Relaxed structures from a DFT study of these cases:
- tricarbonyl(2,3-dimethylbutadiene)ruthenium adsorbed on a full inhibitor layer of acetylacetone (enol) (bound by Hacac → C5H7O2* + ½ H2; 2.7 per nm²) on bare Cu(111)
- the reaction Ru(dmbd)(CO)3 → Ru(dmbd)(CO)2* + CO* (Ru(dmbd)(CO)3 = tricarbonyl(2,3-dimethylbutadiene)ruthenium) at a full inhibitor layer of acetylacetone (enol) (bound by Hacac → C5H7O2* + ½ H2; 2.7 per nm²) on bare Cu(111)
- the reaction [C5H7O2]* + Ru(dmbd)(CO)3 → [C5H7O2]Ru(dmbd)(CO)2* + CO (Ru(dmbd)(CO)3 = tricarbonyl(2,3-dimethylbutadiene)ruthenium) at a full inhibitor layer of acetylacetone (enol) (bound by Hacac → C5H7O2* + ½ H2; 2.7 per nm²) on bare Cu(111)
- tricarbonyl(2,3-dimethylbutadiene)ruthenium adsorbed on a full inhibitor layer of acetylacetone (enol) (bound by Hacac → C5H7O2* + ½ H2; 2.7 per nm²), less one molecule per cell, on bare Cu(111)
- the reaction Ru(dmbd)(CO)3 → Ru(dmbd)(CO)2* + CO* (Ru(dmbd)(CO)3 = tricarbonyl(2,3-dimethylbutadiene)ruthenium) at a full inhibitor layer of acetylacetone (enol) (bound by Hacac → C5H7O2* + ½ H2; 2.7 per nm²), less one molecule per cell, on bare Cu(111)

They can include metastable forms and reference structures, such as a clean host or a free molecule. Learned potentials proposed many of the starting structures, and made any amorphous part.

A slab (C29Cu108H38O11Ru), relaxed in r2SCAN+rVV10 with the first 54 atoms held:
187
Lattice="13.0813 0 0 -6.5407 11.3288 0 0 0 30" pbc="T T F"
Cu 2.907 0 6
Cu 7.267 0 6
Cu 11.628 0 6
Cu 0.727 1.259 6
Cu 5.087 1.259 6
Cu 9.448 1.259 6
Cu -1.454 2.518 6
Cu 2.907 2.518 6
Cu 7.267 2.518 6
Cu 0.727 3.776 6
Cu 5.087 3.776 6
Cu 9.448 3.776 6
Cu -1.454 5.035 6
Cu 2.907 5.035 6
Cu 7.267 5.035 6
Cu -3.634 6.294 6
Cu 0.727 6.294 6
Cu 5.087 6.294 6
Cu -1.454 7.553 6
Cu 2.907 7.553 6
Cu 7.267 7.553 6
Cu -3.634 8.811 6
Cu 0.727 8.811 6
Cu 5.087 8.811 6
Cu -5.814 10.07 6
Cu -1.453 10.07 6
Cu 2.907 10.07 6
Cu 1.454 0 8.056
Cu 5.814 0 8.056
Cu 10.174 0 8.056
Cu -0.727 1.259 8.056
Cu 3.634 1.259 8.056
Cu 7.994 1.259 8.056
Cu 1.454 2.518 8.056
Cu 5.814 2.518 8.056
Cu 10.174 2.518 8.056
Cu -0.727 3.776 8.056
Cu 3.634 3.776 8.056
Cu 7.994 3.776 8.056
Cu -2.907 5.035 8.056
Cu 1.454 5.035 8.056
Cu 5.814 5.035 8.056
Cu -0.727 6.294 8.056
Cu 3.634 6.294 8.056
Cu 7.994 6.294 8.056
Cu -2.907 7.553 8.056
Cu 1.454 7.553 8.056
Cu 5.814 7.553 8.056
Cu -5.087 8.811 8.056
Cu -0.727 8.811 8.056
Cu 3.634 8.811 8.056
Cu -2.907 10.07 8.056
Cu 1.454 10.07 8.056
Cu 5.814 10.07 8.056
Cu 2.169 1.25 10.053
Cu 6.541 1.252 10.106
Cu -0.027 2.508 10.09
Cu 4.358 2.498 10.07
Cu 8.712 2.51 10.117
Cu 2.182 3.77 10.086
Cu 6.538 3.753 10.093
Cu 10.892 3.755 10.137
Cu -0.003 5.047 10.134
Cu 4.343 5.027 10.101
Cu 8.712 5.009 10.095
Cu -2.186 6.277 10.073
Cu 2.171 6.272 10.122
Cu 6.552 6.283 10.117
Cu 0.019 7.531 10.112
Cu 4.356 7.544 10.064
Cu 8.714 7.547 10.132
Cu -2.203 8.812 10.125
Cu 2.161 8.801 10.092
Cu 6.534 8.784 10.095
Cu -4.368 10.044 10.094
Cu -0.03 10.035 10.137
Cu 4.366 10.084 10.125
Cu -2.179 11.305 10.094
Cu 2.17 11.313 10.073
Cu 6.504 11.318 10.094
Cu 10.913 1.243 10.159
Cu -1.459 7.544 12.042
Cu 2.864 0.018 12.064
Cu 0.74 1.234 12.061
Cu 5.051 1.249 12.116
Cu 9.424 1.19 12.099
Cu 2.904 2.48 12.093
Cu 0.73 3.726 12.07
Cu 5.047 3.743 12.093
Cu 9.447 3.684 12.148
Cu -1.393 5.041 12.142
Cu 7.199 5.037 12.114
Cu 5.071 6.286 12.119
Cu 9.434 6.284 12.066
Cu 2.956 7.566 12.07
Cu 5.075 8.789 12.113
Cu 2.892 10.053 12.105
Cu 7.23 10.074 12.063
Cu 0.715 11.302 12.131
Cu 7.195 2.418 12.182
Cu -1.445 2.509 12.217
Cu 2.95 4.992 12.175
Cu 0.758 6.283 12.241
Cu 7.21 7.537 12.208
Cu -3.655 8.817 12.204
Cu 0.74 8.828 12.18
Cu -1.463 10.108 12.226
Cu 5.069 11.295 12.362
O -2.905 5.106 13.618
O 7.878 3.687 13.66
O 1.923 5.312 13.906
O 0.325 7.616 13.872
O 8.402 7.88 13.902
O -2.466 9.535 13.962
O -1.189 2.606 14.326
H 2.608 10.202 14.408
C 11.801 0.245 14.501
C -0.606 1.533 14.606
H 5.921 10.706 14.598
H 1.372 0.698 14.815
H 3.921 0.784 14.764
H 1.304 2.494 14.825
C 7.931 3.85 14.94
C 9.938 5.295 14.875
H 3.991 9.253 14.923
H 4.371 5.298 15.03
C 2.318 5.78 15.027
H -2.212 7.169 15.018
H 6.033 8.074 15
C 8.116 8.462 15.009
C -3.05 10.059 14.973
C 0.801 1.574 15.128
C 0.772 7.733 15.071
H 5.959 3.12 15.22
C 3.346 10.082 15.22
C 10.62 0.051 15.334
H 0.306 9.791 15.286
C 8.878 4.68 15.542
H -1.194 5.819 15.506
C -4.211 9.51 15.549
C -2.474 11.327 15.52
C -2.21 6.221 15.568
C 1.727 6.887 15.646
C 6.925 3.09 15.732
H 3.344 4.016 15.65
C 3.493 5.099 15.66
C 6.875 7.982 15.697
H -1.398 11.228 15.661
H 7.241 2.04 15.762
H 6.983 6.914 15.909
C 0.225 8.869 15.87
H -0.841 8.706 16.046
O 10.246 0.919 16.149
H 2.805 9.862 16.135
H 0.731 1.551 16.222
H 3.602 0.305 16.456
H -4.578 9.968 16.458
H 8.813 4.823 16.612
H -2.477 6.391 16.608
H 2.072 7.145 16.639
H 6.661 8.519 16.619
H 3.69 5.445 16.673
H 6.835 3.448 16.756
H 0.727 8.99 16.826
H 5.965 10.756 17.29
C -0.965 3.221 17.535
H 4.049 9.371 17.743
O -1.498 4.187 17.765
C 7.586 0.223 17.928
O -0.083 11.29 17.968
Ru 9.369 0.695 18.212
C 6.035 11.044 18.342
H -0.042 0.699 18.39
C 8.97 2.507 18.423
C 3.723 10.015 18.554
O 8.686 3.586 18.73
H 6.7 10.326 18.833
C 4.68 10.998 18.983
H 3.115 9.506 19.294
C 10.777 0.624 19.926
H -0.597 1.971 19.883
C 9.381 0.489 20.315
C 11.633 1.707 20.509
H 2.475 10.845 20.633
H 11.045 2.608 20.689
H 8.983 1.299 20.92
H 12.024 1.379 21.477

A slab (C28Cu108H38O10Ru), relaxed in r2SCAN+rVV10 with the first 54 atoms held:
185
Lattice="13.0813 0 0 -6.5407 11.3288 0 0 0 30" pbc="T T F"
Cu 2.907 0 6
Cu 7.267 0 6
Cu 11.628 0 6
Cu 0.727 1.259 6
Cu 5.087 1.259 6
Cu 9.448 1.259 6
Cu -1.454 2.518 6
Cu 2.907 2.518 6
Cu 7.267 2.518 6
Cu 0.727 3.776 6
Cu 5.087 3.776 6
Cu 9.448 3.776 6
Cu -1.454 5.035 6
Cu 2.907 5.035 6
Cu 7.267 5.035 6
Cu -3.634 6.294 6
Cu 0.727 6.294 6
Cu 5.087 6.294 6
Cu -1.454 7.553 6
Cu 2.907 7.553 6
Cu 7.267 7.553 6
Cu -3.634 8.811 6
Cu 0.727 8.811 6
Cu 5.087 8.811 6
Cu -5.814 10.07 6
Cu -1.453 10.07 6
Cu 2.907 10.07 6
Cu 1.454 0 8.056
Cu 5.814 0 8.056
Cu 10.174 0 8.056
Cu -0.727 1.259 8.056
Cu 3.634 1.259 8.056
Cu 7.994 1.259 8.056
Cu 1.454 2.518 8.056
Cu 5.814 2.518 8.056
Cu 10.174 2.518 8.056
Cu -0.727 3.776 8.056
Cu 3.634 3.776 8.056
Cu 7.994 3.776 8.056
Cu -2.907 5.035 8.056
Cu 1.454 5.035 8.056
Cu 5.814 5.035 8.056
Cu -0.727 6.294 8.056
Cu 3.634 6.294 8.056
Cu 7.994 6.294 8.056
Cu -2.907 7.553 8.056
Cu 1.454 7.553 8.056
Cu 5.814 7.553 8.056
Cu -5.087 8.811 8.056
Cu -0.727 8.811 8.056
Cu 3.634 8.811 8.056
Cu -2.907 10.07 8.056
Cu 1.454 10.07 8.056
Cu 5.814 10.07 8.056
Cu 2.169 1.249 10.055
Cu 6.54 1.251 10.105
Cu -0.026 2.507 10.088
Cu 4.358 2.498 10.071
Cu 8.711 2.509 10.113
Cu 2.184 3.77 10.085
Cu 6.538 3.754 10.092
Cu 10.892 3.755 10.131
Cu -0.003 5.046 10.133
Cu 4.343 5.027 10.101
Cu 8.711 5.012 10.097
Cu -2.188 6.278 10.079
Cu 2.171 6.272 10.122
Cu 6.551 6.284 10.116
Cu 0.017 7.531 10.112
Cu 4.356 7.545 10.064
Cu 8.715 7.546 10.135
Cu -2.202 8.811 10.126
Cu 2.161 8.8 10.091
Cu 6.535 8.785 10.097
Cu -4.367 10.044 10.096
Cu -0.031 10.035 10.137
Cu 4.366 10.084 10.125
Cu -2.18 11.304 10.095
Cu 2.169 11.312 10.072
Cu 6.505 11.317 10.095
Cu 10.912 1.241 10.155
Cu -1.457 7.543 12.048
Cu 2.863 0.019 12.068
Cu 0.74 1.234 12.066
Cu 5.051 1.25 12.116
Cu 9.423 1.188 12.097
Cu 2.903 2.479 12.096
Cu 0.733 3.725 12.065
Cu 5.045 3.743 12.092
Cu 9.446 3.685 12.136
Cu -1.389 5.039 12.141
Cu 7.196 5.043 12.115
Cu 5.07 6.288 12.117
Cu 9.433 6.282 12.08
Cu 2.956 7.567 12.069
Cu 5.076 8.789 12.114
Cu 2.892 10.052 12.105
Cu 7.232 10.073 12.068
Cu 0.715 11.301 12.132
Cu 7.194 2.419 12.176
Cu -1.447 2.507 12.201
Cu 2.947 4.991 12.178
Cu 0.762 6.281 12.241
Cu 7.211 7.54 12.21
Cu -3.655 8.816 12.206
Cu 0.741 8.826 12.179
Cu -1.461 10.109 12.224
Cu 5.073 11.294 12.36
O 7.876 3.705 13.643
O -2.87 5.081 13.617
O 1.94 5.318 13.922
O 0.31 7.603 13.873
O 8.427 7.841 13.907
O -2.463 9.525 13.951
O -1.237 2.616 14.293
H 2.66 10.143 14.409
C 11.821 0.256 14.492
C -0.629 1.566 14.605
H 5.965 10.737 14.605
H 3.897 0.772 14.772
H 1.269 2.556 14.805
C 7.949 3.824 14.927
C 10.043 5.143 14.897
H 4.063 9.235 14.943
H 1.338 0.774 15.032
H 4.413 5.365 14.993
C 2.354 5.817 15.022
H 6.066 7.999 15.021
C 8.143 8.42 15.016
C -3.042 10.039 14.969
C 0.781 7.749 15.06
C 0.748 1.677 15.192
H 5.953 3.162 15.216
C 3.397 10.053 15.225
C 10.641 0.04 15.323
H -1.936 6.889 15.278
H 0.328 9.812 15.254
H -1.01 5.399 15.424
C 8.947 4.574 15.547
C -2.474 11.31 15.518
C 3.552 5.166 15.645
C 1.761 6.93 15.63
C -4.194 9.478 15.551
H -1.393 11.225 15.638
H 7.199 2.012 15.693
C 6.925 3.074 15.708
H 3.419 4.081 15.661
C -1.977 5.86 15.651
C 6.913 7.927 15.714
C 0.239 8.896 15.846
H 7.039 6.863 15.937
H -0.83 8.743 16.02
O 10.246 0.909 16.126
H 2.859 9.836 16.142
H 0.613 1.802 16.273
H 3.616 0.273 16.465
H -4.558 9.928 16.465
H 8.918 4.649 16.623
H 3.765 5.536 16.646
H 2.124 7.212 16.61
H 6.694 8.47 16.633
H 6.868 3.397 16.746
H -2.15 5.859 16.726
H 0.738 9.024 16.803
H 6.013 10.833 17.239
H 4.136 9.404 17.758
C 7.608 0.239 17.944
O -0.063 11.315 17.989
Ru 9.398 0.708 18.198
H -0.024 0.822 18.306
C 6.084 11.152 18.282
C 9.046 2.528 18.402
C 3.807 10.056 18.561
O 8.832 3.619 18.725
H 6.782 10.472 18.783
C 4.744 11.076 18.948
H 3.228 9.546 19.323
H -0.713 2.232 19.628
C 10.835 0.711 19.879
C 9.457 0.542 20.31
C 11.667 1.856 20.373
H 2.585 10.893 20.65
H 11.027 2.683 20.682
H 9.049 1.351 20.908
H -0.836 1.546 21.249

A slab (C24Cu108H31O9Ru), relaxed in r2SCAN+rVV10 with the first 54 atoms held:
173
Lattice="13.0813 0 0 -6.5407 11.3288 0 0 0 25" pbc="T T F"
Cu 2.907 0 6
Cu 7.267 0 6
Cu 11.628 0 6
Cu 0.727 1.259 6
Cu 5.087 1.259 6
Cu 9.448 1.259 6
Cu -1.454 2.518 6
Cu 2.907 2.518 6
Cu 7.267 2.518 6
Cu 0.727 3.776 6
Cu 5.087 3.776 6
Cu 9.448 3.776 6
Cu -1.454 5.035 6
Cu 2.907 5.035 6
Cu 7.267 5.035 6
Cu -3.634 6.294 6
Cu 0.727 6.294 6
Cu 5.087 6.294 6
Cu -1.454 7.553 6
Cu 2.907 7.553 6
Cu 7.267 7.553 6
Cu -3.634 8.811 6
Cu 0.727 8.811 6
Cu 5.087 8.811 6
Cu -5.814 10.07 6
Cu -1.453 10.07 6
Cu 2.907 10.07 6
Cu 1.454 0 8.056
Cu 5.814 0 8.056
Cu 10.174 0 8.056
Cu -0.727 1.259 8.056
Cu 3.634 1.259 8.056
Cu 7.994 1.259 8.056
Cu 1.454 2.518 8.056
Cu 5.814 2.518 8.056
Cu 10.174 2.518 8.056
Cu -0.727 3.776 8.056
Cu 3.634 3.776 8.056
Cu 7.994 3.776 8.056
Cu -2.907 5.035 8.056
Cu 1.454 5.035 8.056
Cu 5.814 5.035 8.056
Cu -0.727 6.294 8.056
Cu 3.634 6.294 8.056
Cu 7.994 6.294 8.056
Cu -2.907 7.553 8.056
Cu 1.454 7.553 8.056
Cu 5.814 7.553 8.056
Cu -5.087 8.811 8.056
Cu -0.727 8.811 8.056
Cu 3.634 8.811 8.056
Cu -2.907 10.07 8.056
Cu 1.454 10.07 8.056
Cu 5.814 10.07 8.056
Cu 0.006 5.028 10.049
Cu 13.054 0.01 10.112
Cu 2.153 1.244 10.091
Cu 10.887 1.242 10.107
Cu 6.542 1.264 10.102
Cu -0.003 2.507 10.1
Cu 4.353 2.502 10.066
Cu 8.711 2.515 10.141
Cu 2.189 3.782 10.11
Cu 6.543 3.772 10.09
Cu 10.892 3.763 10.141
Cu 4.357 5.045 10.116
Cu 8.716 5.024 10.103
Cu -2.189 6.273 10.087
Cu 2.17 6.26 10.138
Cu 0.016 7.504 10.104
Cu 4.345 7.526 10.098
Cu 8.721 7.542 10.143
Cu -2.203 8.808 10.129
Cu 2.179 8.787 10.073
Cu 6.532 8.787 10.091
Cu -4.365 10.041 10.094
Cu -0.031 10.038 10.1
Cu 4.351 10.063 10.099
Cu -2.175 11.3 10.097
Cu 2.166 11.322 10.071
Cu 6.522 6.298 10.162
Cu 2.899 0.008 12.08
Cu 5.057 1.241 12.111
Cu 9.393 1.233 12.117
Cu 2.922 2.487 12.096
Cu 11.617 2.501 12.126
Cu 5.062 3.74 12.061
Cu 0.758 3.765 12.099
Cu -1.394 5.031 12.131
Cu 7.232 5.042 12.106
Cu -3.621 6.3 12.119
Cu -1.412 7.53 12.064
Cu 2.873 7.553 12.148
Cu 0.721 8.784 12.097
Cu 5.063 8.797 12.096
Cu 2.85 10.023 12.065
Cu 7.245 10.081 12.065
Cu 0.689 11.296 12.093
Cu 0.787 1.242 12.19
Cu 7.184 2.44 12.188
Cu 9.472 3.752 12.184
Cu 2.918 4.994 12.238
Cu 7.253 7.581 12.191
Cu -3.613 8.824 12.208
Cu -1.438 10.073 12.22
Cu 5.076 11.267 12.171
Cu 0.773 6.291 12.322
Cu 5.075 6.309 12.271
C 0.002 4.883 13.55
O 7.885 3.62 13.717
O 10.178 0.4 13.803
O -0.444 1.586 13.801
O 9.924 5.377 13.858
O -4.707 8.432 13.948
O -2.083 9.463 14.051
C 5.378 6.351 14.329
H 3.038 9.393 14.419
C 3.196 4.57 14.532
Ru 3.475 6.434 14.455
H 0.705 9.011 14.6
O -0.131 4.738 14.713
H 6.122 9.447 14.724
H 4.733 0.799 14.793
O 6.418 6.282 14.864
C 10.173 0.754 15.039
O 3.118 3.494 14.974
C 7.825 3.772 14.999
C -4.866 9.209 14.954
C -2.564 10.175 14.994
H 8.058 0.642 15.094
C -0.56 1.518 15.074
C 9.657 5.418 15.104
H 0.109 7.444 15.149
C 3.28 8.592 15.108
H 6.464 2.154 15.252
H -2.526 7.328 15.327
H 1.523 1.3 15.396
C 0.764 8.276 15.408
H 5.773 3.747 15.483
C 6.839 9.292 15.54
C -3.857 10.01 15.506
H -0.669 11.004 15.537
C -1.719 11.3 15.512
C 11.3 1.24 15.699
C 6.659 3.136 15.681
C 8.719 4.565 15.706
C 2.184 7.864 15.652
H 4.171 8.774 15.699
C 8.894 0.533 15.788
C 0.668 1.773 15.883
H 0.87 2.845 15.894
C -2.69 6.43 15.926
H 6.587 8.338 16.007
H -1.711 6.019 16.189
H 2.331 10.835 16.167
H 0.36 8.747 16.314
H 6.743 10.096 16.268
H -4.136 10.634 16.344
C 2.509 6.719 16.437
H 4.498 0.332 16.488
H 8.785 1.218 16.628
H 0.509 5.907 16.627
C 3.901 6.428 16.585
H 11.24 1.366 16.773
H 6.794 3.063 16.76
H 8.563 4.661 16.773
H -3.221 6.681 16.844
H 4.614 7.218 16.793
H 0.567 1.417 16.909
H 4.155 5.476 17.043
C 1.478 5.873 17.115
H 1.802 4.833 17.168
H 1.358 6.23 18.144

A slab (C24Cu108H31O9Ru), relaxed in r2SCAN+rVV10 with the first 54 atoms held:
173
Lattice="13.0813 0 0 -6.5407 11.3288 0 0 0 25" pbc="T T F"
Cu 2.907 0 6
Cu 7.267 0 6
Cu 11.628 0 6
Cu 0.727 1.259 6
Cu 5.087 1.259 6
Cu 9.448 1.259 6
Cu -1.454 2.518 6
Cu 2.907 2.518 6
Cu 7.267 2.518 6
Cu 0.727 3.776 6
Cu 5.087 3.776 6
Cu 9.448 3.776 6
Cu -1.454 5.035 6
Cu 2.907 5.035 6
Cu 7.267 5.035 6
Cu -3.634 6.294 6
Cu 0.727 6.294 6
Cu 5.087 6.294 6
Cu -1.454 7.553 6
Cu 2.907 7.553 6
Cu 7.267 7.553 6
Cu -3.634 8.811 6
Cu 0.727 8.811 6
Cu 5.087 8.811 6
Cu -5.814 10.07 6
Cu -1.453 10.07 6
Cu 2.907 10.07 6
Cu 1.454 0 8.056
Cu 5.814 0 8.056
Cu 10.174 0 8.056
Cu -0.727 1.259 8.056
Cu 3.634 1.259 8.056
Cu 7.994 1.259 8.056
Cu 1.454 2.518 8.056
Cu 5.814 2.518 8.056
Cu 10.174 2.518 8.056
Cu -0.727 3.776 8.056
Cu 3.634 3.776 8.056
Cu 7.994 3.776 8.056
Cu -2.907 5.035 8.056
Cu 1.454 5.035 8.056
Cu 5.814 5.035 8.056
Cu -0.727 6.294 8.056
Cu 3.634 6.294 8.056
Cu 7.994 6.294 8.056
Cu -2.907 7.553 8.056
Cu 1.454 7.553 8.056
Cu 5.814 7.553 8.056
Cu -5.087 8.811 8.056
Cu -0.727 8.811 8.056
Cu 3.634 8.811 8.056
Cu -2.907 10.07 8.056
Cu 1.454 10.07 8.056
Cu 5.814 10.07 8.056
Cu 6.548 1.244 10.131
Cu 2.175 1.255 10.071
Cu 10.88 1.254 10.125
Cu -0.029 2.505 10.116
Cu 4.351 2.501 10.076
Cu 2.174 3.764 10.084
Cu 6.534 3.756 10.093
Cu -0.014 5.019 10.11
Cu 4.356 5.025 10.078
Cu 8.71 5.012 10.094
Cu -2.186 6.272 10.081
Cu 2.182 6.279 10.082
Cu 6.546 6.3 10.118
Cu 0.003 7.537 10.068
Cu 4.352 7.541 10.081
Cu 8.716 7.549 10.138
Cu -2.199 8.803 10.129
Cu 2.171 8.796 10.071
Cu 6.539 8.79 10.101
Cu -4.358 10.044 10.104
Cu -0.016 10.067 10.148
Cu 4.355 10.058 10.067
Cu -2.181 11.3 10.101
Cu 2.174 11.325 10.125
Cu 6.54 11.327 10.065
Cu 8.715 2.499 10.154
Cu 10.887 3.758 10.154
Cu 2.875 0.027 12.088
Cu 0.744 1.235 12.12
Cu 5.04 1.254 12.107
Cu 2.889 2.505 12.125
Cu 0.753 3.755 12.138
Cu 5.025 3.766 12.103
Cu 2.898 5.018 12.12
Cu 7.192 5.054 12.103
Cu -3.636 6.299 12.074
Cu 0.762 6.274 12.128
Cu 5.048 6.277 12.122
Cu -1.389 7.521 12.061
Cu 2.908 7.514 12.133
Cu 0.754 8.756 12.109
Cu 5.068 8.778 12.123
Cu 2.934 9.978 12.079
Cu 7.247 10.087 12.081
Cu 5.117 11.245 12.07
Cu 9.474 1.188 12.198
Cu -1.389 2.475 12.213
Cu 7.166 2.492 12.168
Cu 9.422 3.747 12.151
Cu -1.361 5.025 12.176
Cu 7.208 7.54 12.222
Cu -3.629 8.81 12.207
Cu -1.447 10.069 12.22
Cu 0.702 11.273 12.208
O -2.902 5.174 13.65
O 8.005 3.513 13.786
O 8.288 0.475 13.909
O 10.698 1.853 13.928
O 8.305 8.108 13.914
O -2.369 9.496 13.986
H 4.745 6.206 14.599
H 2.921 2.795 14.697
H -0.004 1.041 14.785
H 1.661 7.179 14.816
H 5.916 8.874 14.85
H 0.859 9.578 14.847
H 5.093 0.329 14.866
C 10.962 1.086 14.92
H 1.093 3.478 14.851
C 9.998 5.301 14.925
C -5.048 8.823 14.947
C 2.244 11.196 14.92
C 8.178 3.618 15.046
C -2.921 10.121 14.954
H -1.236 6.314 15.194
C 3.581 3.361 15.349
H -2.66 7.322 15.341
C 10.061 0.137 15.426
H 6.648 2.165 15.359
H 4.595 2.981 15.378
C 12.309 1.221 15.55
C 3.43 4.782 15.484
C -4.184 9.788 15.469
C 1.061 4.271 15.593
C 9.078 4.531 15.625
C 2.097 5.266 15.617
C 4.619 5.689 15.563
C -2.251 6.34 15.599
C 6.695 8.601 15.575
C 1.374 10.186 15.599
C -2.16 11.248 15.587
H 5.531 5.12 15.745
H 0.059 4.612 15.827
C 1.786 6.716 15.805
H 6.574 7.536 15.782
H 3.717 0.705 15.947
H -0.631 2.245 15.903
C 7.37 2.731 15.945
H 0.602 10.718 16.163
H 4.519 6.452 16.335
H 2.577 7.253 16.326
H 1.93 9.55 16.284
H -4.531 10.355 16.322
H 3.846 10.885 16.279
H 12.456 0.53 16.377
H 0.85 6.851 16.351
H -1.603 10.865 16.448
H 8.038 2.03 16.454
H 6.561 9.176 16.49
H 6.865 3.31 16.721
H 9.063 4.624 16.704
H -2.237 6.233 16.683
Ru 2.474 3.778 17.221
C 1.905 2.003 17.641
O 1.57 0.94 17.917
C 4.062 3.811 18.275
C 1.441 4.715 18.524
O 5.049 3.849 18.86
O 0.801 5.306 19.269

A slab (C24Cu108H31O9Ru), relaxed in r2SCAN+rVV10 with the first 54 atoms held:
173
Lattice="13.0813 0 0 -6.5407 11.3288 0 0 0 25" pbc="T T F"
Cu 2.907 0 6
Cu 7.267 0 6
Cu 11.628 0 6
Cu 0.727 1.259 6
Cu 5.087 1.259 6
Cu 9.448 1.259 6
Cu -1.454 2.518 6
Cu 2.907 2.518 6
Cu 7.267 2.518 6
Cu 0.727 3.776 6
Cu 5.087 3.776 6
Cu 9.448 3.776 6
Cu -1.454 5.035 6
Cu 2.907 5.035 6
Cu 7.267 5.035 6
Cu -3.634 6.294 6
Cu 0.727 6.294 6
Cu 5.087 6.294 6
Cu -1.454 7.553 6
Cu 2.907 7.553 6
Cu 7.267 7.553 6
Cu -3.634 8.811 6
Cu 0.727 8.811 6
Cu 5.087 8.811 6
Cu -5.814 10.07 6
Cu -1.453 10.07 6
Cu 2.907 10.07 6
Cu 1.454 0 8.056
Cu 5.814 0 8.056
Cu 10.174 0 8.056
Cu -0.727 1.259 8.056
Cu 3.634 1.259 8.056
Cu 7.994 1.259 8.056
Cu 1.454 2.518 8.056
Cu 5.814 2.518 8.056
Cu 10.174 2.518 8.056
Cu -0.727 3.776 8.056
Cu 3.634 3.776 8.056
Cu 7.994 3.776 8.056
Cu -2.907 5.035 8.056
Cu 1.454 5.035 8.056
Cu 5.814 5.035 8.056
Cu -0.727 6.294 8.056
Cu 3.634 6.294 8.056
Cu 7.994 6.294 8.056
Cu -2.907 7.553 8.056
Cu 1.454 7.553 8.056
Cu 5.814 7.553 8.056
Cu -5.087 8.811 8.056
Cu -0.727 8.811 8.056
Cu 3.634 8.811 8.056
Cu -2.907 10.07 8.056
Cu 1.454 10.07 8.056
Cu 5.814 10.07 8.056
Cu 2.171 1.247 10.082
Cu 6.529 1.241 10.077
Cu 10.885 1.243 10.073
Cu -0.012 2.501 10.068
Cu 4.362 2.521 10.114
Cu 8.728 2.522 10.106
Cu -2.182 3.779 10.129
Cu 2.175 3.757 10.072
Cu 6.534 3.775 10.135
Cu -0.021 5.026 10.134
Cu 4.369 5.025 10.125
Cu -2.19 6.265 10.132
Cu 2.154 6.269 10.103
Cu 0.01 7.522 10.105
Cu 4.354 7.534 10.085
Cu 8.699 7.539 10.109
Cu -2.182 8.801 10.068
Cu 2.174 8.804 10.075
Cu 6.537 8.795 10.121
Cu -4.382 10.064 10.096
Cu -0.007 10.054 10.088
Cu 4.351 10.052 10.095
Cu -2.19 11.311 10.081
Cu 2.165 11.316 10.078
Cu 6.535 11.3 10.115
Cu 8.708 5.016 10.157
Cu 6.538 6.281 10.154
Cu 2.919 0.019 12.106
Cu 0.726 1.241 12.133
Cu 5.082 1.224 12.11
Cu 9.44 1.184 12.12
Cu 7.274 2.416 12.095
Cu 11.655 2.427 12.077
Cu 2.888 2.482 12.141
Cu 0.742 3.694 12.076
Cu 2.864 4.989 12.102
Cu 4.972 6.272 12.147
Cu -3.572 6.358 12.145
Cu 2.835 7.546 12.089
Cu -1.442 7.593 12.088
Cu -3.578 8.848 12.077
Cu 0.721 8.808 12.122
Cu 5.019 8.848 12.106
Cu -1.444 10.071 12.132
Cu 2.872 10.05 12.13
Cu 0.721 11.293 12.132
Cu 5.058 11.312 12.131
Cu 5.017 3.707 12.218
Cu 9.443 3.655 12.187
Cu 7.252 4.945 12.198
Cu -1.452 4.999 12.226
Cu 0.738 6.276 12.224
Cu 7.276 7.599 12.17
Cu -5.812 10.104 12.188
O 8.221 6.072 13.685
O 5.623 7.513 13.695
O 10.43 4.194 13.911
O 6.076 4.332 13.899
O -0.226 5.52 13.947
O 7.646 9.387 14.049
H -1.976 11.006 14.521
H 0.36 7.971 14.676
H 5.896 1.104 14.756
H 9.836 1.762 14.806
H 2.109 4.587 14.757
H 3.134 7.708 14.781
C 5.228 7.949 14.849
C 10.904 3.584 14.934
C 0.018 4.755 14.944
C 8.209 6.02 14.971
H 2.527 10.446 15.047
C 6.192 4.567 15.143
C 6.993 9.685 15.1
H 0.885 0.421 15.244
H 4.003 6.251 15.219
H -2.527 9.411 15.189
C -1.773 10.189 15.207
H -2.826 6.438 15.273
C 3.978 7.33 15.378
H -3.894 7.833 15.392
H 4.292 3.659 15.49
C -0.908 3.841 15.464
C 1.386 4.849 15.542
C 5.858 8.979 15.54
C -0.426 9.776 15.482
C 6.571 0.831 15.563
C 10.028 2.544 15.553
C -0.069 8.33 15.621
C 7.235 5.333 15.694
C -3.79 6.779 15.662
C 0.53 10.817 15.665
H 7.269 1.617 15.83
H 9.062 2.997 15.794
H 1.591 5.883 15.827
H -0.956 7.728 15.814
C -5.59 10.861 15.884
C 1.967 10.548 15.987
C 5.175 3.955 16.058
H -4.53 10.722 16.109
H -0.602 3.26 16.324
H 10.466 2.1 16.445
H 1.525 4.189 16.397
H 3.804 7.558 16.429
H 0.657 8.15 16.414
H 8.941 0.055 16.537
H 5.591 3.053 16.515
H 5.412 9.283 16.478
H 2.111 9.637 16.566
H -3.818 6.672 16.745
H 7.272 5.413 16.773
H -6.145 11.033 16.805
H 4.898 4.631 16.868
Ru -1.135 11.104 17.118
C 3.958 1.014 17.284
O 3.086 1.756 17.367
C -1.862 9.672 18.151
C 6.52 0.407 18.532
O -2.302 8.779 18.722
O 7.222 0.8 19.351
